Relaxed structures: Im-3m Li(110) on Pbcn V2C(110)

4 cells of Li(110) on 1 of V2C(110), with [1-10] along [001]; the film is strained by +5.0% and +1.7% in the plane and −3.6% along its normal. The learned potential PET-MAD placed the film on the substrate, for up to three pairs of terminations. DFT then relaxed up to 6 Å on each side of the interface, with the rest of the substrate held and the rest of the film rigid, and the same atoms of each slab alone.

The interface (C16Li20V32), relaxed in r2SCAN+rVV10:
68
Lattice="4.997 0 0 0 7.2938 0 0 0 38.4" pbc="T T F"
V 0.065 2.367 7.399
V 2.433 6.012 7.397
V 2.068 0.983 8.108
V 0.432 4.63 8.108
C 3.742 1.765 8.762
V 2.838 3.602 8.773
C 3.756 5.414 8.761
V 4.665 7.248 8.773
C 1.259 0.63 9.84
V 0.37 2.442 9.798
C 1.244 4.274 9.838
V 2.13 6.09 9.799
V 2.92 1.405 10.634
V 4.579 5.049 10.633
V 0.363 0.157 11.55
V 2.137 3.804 11.55
C 3.743 0.923 12.418
V 4.62 2.755 12.393
C 3.753 4.571 12.418
V 2.876 6.402 12.393
C 1.249 3.424 13.301
C 1.249 7.07 13.301
V 2.12 1.587 13.358
V 0.379 5.233 13.358
V 4.618 0.532 14.186
V 2.877 4.179 14.186
V 0.379 2.932 15.072
V 2.12 6.579 15.072
V 2.887 1.881 15.9
V 4.609 5.528 15.9
C 3.748 0.045 15.957
C 3.747 3.692 15.957
C 1.259 2.547 16.846
C 1.24 6.194 16.846
V 0.377 0.72 16.904
V 2.121 4.367 16.904
V 4.641 3.321 17.713
V 2.855 6.968 17.713
V 2.107 2.097 18.668
V 0.393 5.744 18.669
V 4.55 1.013 19.395
V 2.946 4.66 19.395
C 3.734 2.814 19.515
C 3.763 6.461 19.515
V 0.452 3.462 20.211
V 2.048 7.109 20.212
C 1.153 1.572 20.381
C 1.346 5.219 20.381
Li 2.876 2.342 21.326
Li 4.622 5.99 21.326
Li 0.48 1.286 22.249
Li 2.024 4.93 22.247
Li 3.356 0.397 23.792
Li 4.15 4.047 23.792
Li 1.564 2.651 24.321
Li 0.949 6.298 24.319
Li 1.265 0.742 26.53
Li 3.764 2.566 26.53
Li 1.265 4.389 26.53
Li 3.764 6.213 26.53
Li 3.761 0.743 28.882
Li 1.263 2.567 28.882
Li 3.761 4.39 28.882
Li 1.263 6.214 28.882
Li 1.255 0.745 31.192
Li 3.754 2.568 31.192
Li 1.255 4.392 31.192
Li 3.754 6.215 31.192

The strained slab of Im-3m Li(110) alone (Li20), relaxed in r2SCAN+rVV10:
20
Lattice="4.997 0 0 0 7.2938 0 0 0 22.4" pbc="T T F"
Li 1.264 0.72 6.54
Li 3.763 2.543 6.54
Li 1.264 4.367 6.54
Li 3.763 6.19 6.54
Li 3.771 0.718 8.849
Li 1.272 2.542 8.849
Li 3.771 4.365 8.849
Li 1.272 6.189 8.849
Li 1.276 0.717 11.198
Li 3.774 2.54 11.198
Li 1.276 4.364 11.198
Li 3.774 6.187 11.198
Li 3.772 0.718 13.55
Li 1.273 2.541 13.55
Li 3.772 4.365 13.55
Li 1.273 6.188 13.55
Li 1.266 0.719 15.86
Li 3.764 2.543 15.86
Li 1.266 4.366 15.86
Li 3.764 6.19 15.86

The interface (C16Li20V32), relaxed in r2SCAN+rVV10:
68
Lattice="4.997 0 0 0 7.2938 0 0 0 38.4" pbc="T T F"
V 2.119 1.084 7.449
V 0.383 4.744 7.449
C 3.785 1.781 7.997
C 3.711 5.429 8
V 2.959 3.584 8.28
V 4.543 7.229 8.284
V 0.412 2.427 8.99
V 2.09 6.074 8.993
C 1.257 0.61 9.093
C 1.245 4.255 9.089
V 2.92 1.356 9.94
V 4.579 5.002 9.94
V 0.382 0.175 10.826
V 2.118 3.822 10.825
C 3.748 0.918 11.71
V 4.625 2.754 11.659
C 3.748 4.566 11.71
V 2.871 6.401 11.659
V 2.12 1.587 12.645
C 1.249 3.424 12.588
V 0.379 5.233 12.645
C 1.249 7.07 12.588
V 4.618 0.532 13.472
V 2.877 4.179 13.472
V 0.379 2.932 14.359
V 2.12 6.579 14.359
C 3.748 0.041 15.243
V 2.877 1.877 15.186
C 3.748 3.687 15.243
V 4.618 5.524 15.186
C 1.25 2.555 16.126
C 1.248 6.202 16.126
V 0.381 0.719 16.185
V 2.117 4.366 16.185
V 4.617 3.304 17.017
V 2.878 6.951 17.017
V 2.135 2.081 17.878
V 0.363 5.728 17.878
V 4.653 1.045 18.793
C 3.759 2.859 18.763
V 2.842 4.692 18.793
C 3.735 6.506 18.763
V 0.431 3.51 19.636
V 2.066 7.157 19.636
C 1.282 1.706 19.748
C 1.216 5.353 19.748
V 2.893 2.447 20.445
V 4.601 6.094 20.445
Li 0.446 1.332 21.534
Li 2.05 4.979 21.534
Li 2.988 0.255 22.312
Li 4.503 3.903 22.312
Li 1.696 3.016 23.694
Li 0.796 6.662 23.694
Li 4.071 1.67 24.237
Li 3.419 5.316 24.238
Li 1.249 1.575 26.455
Li 3.747 3.398 26.455
Li 1.249 5.222 26.455
Li 3.747 7.045 26.455
Li 3.745 1.576 28.807
Li 1.246 3.399 28.807
Li 3.745 5.223 28.807
Li 1.246 7.046 28.807
Li 1.239 1.578 31.117
Li 3.737 3.401 31.117
Li 1.239 5.224 31.117
Li 3.737 7.048 31.117

The interface (C16Li20V32), relaxed in r2SCAN+rVV10:
68
Lattice="4.997 0 0 0 7.2938 0 0 0 38.4" pbc="T T F"
C 3.866 1.884 7.428
C 3.63 5.527 7.428
V 4.492 0.021 7.549
V 3.002 3.667 7.547
C 1.235 0.598 8.211
C 1.265 4.245 8.212
V 0.46 2.433 8.38
V 2.04 6.079 8.381
V 2.886 1.327 9.086
V 4.612 4.973 9.086
V 0.358 0.169 10.055
V 2.143 3.816 10.055
C 3.733 0.919 10.911
V 4.634 2.741 10.863
C 3.764 4.566 10.912
V 2.863 6.388 10.862
V 2.118 1.576 11.848
C 1.256 3.413 11.811
V 0.382 5.222 11.847
C 1.243 7.06 11.811
V 4.618 0.532 12.681
V 2.877 4.179 12.681
V 0.379 2.932 13.568
V 2.12 6.579 13.568
V 2.877 1.877 14.395
V 4.618 5.524 14.395
C 3.748 0.041 14.452
C 3.748 3.687 14.452
C 1.25 2.558 15.336
C 1.248 6.204 15.337
V 0.382 0.721 15.379
V 2.116 4.367 15.379
V 4.616 3.318 16.222
V 2.879 6.965 16.221
V 2.075 2.062 17.119
V 0.422 5.709 17.119
V 4.624 1.047 17.956
C 3.726 2.859 17.954
V 2.87 4.694 17.956
C 3.768 6.506 17.954
V 0.377 3.526 18.945
V 2.12 7.172 18.945
C 1.268 1.71 18.96
C 1.229 5.357 18.961
V 2.919 2.503 19.7
V 4.575 6.151 19.701
V 0.047 1.196 20.439
V 2.45 4.843 20.439
Li 2.782 0.094 21.603
Li 4.711 3.74 21.602
Li 2.032 2.621 22.305
Li 0.464 6.265 22.304
Li 4.162 1.761 23.699
Li 3.327 5.407 23.698
Li 1.501 0.376 24.341
Li 0.991 4.023 24.342
Li 3.748 0.306 26.527
Li 1.25 2.129 26.527
Li 3.748 3.953 26.527
Li 1.25 5.776 26.527
Li 1.247 0.307 28.88
Li 3.745 2.13 28.88
Li 1.247 3.954 28.88
Li 3.745 5.777 28.88
Li 3.738 0.308 31.189
Li 1.24 2.132 31.189
Li 3.738 3.955 31.189
Li 1.24 5.779 31.189
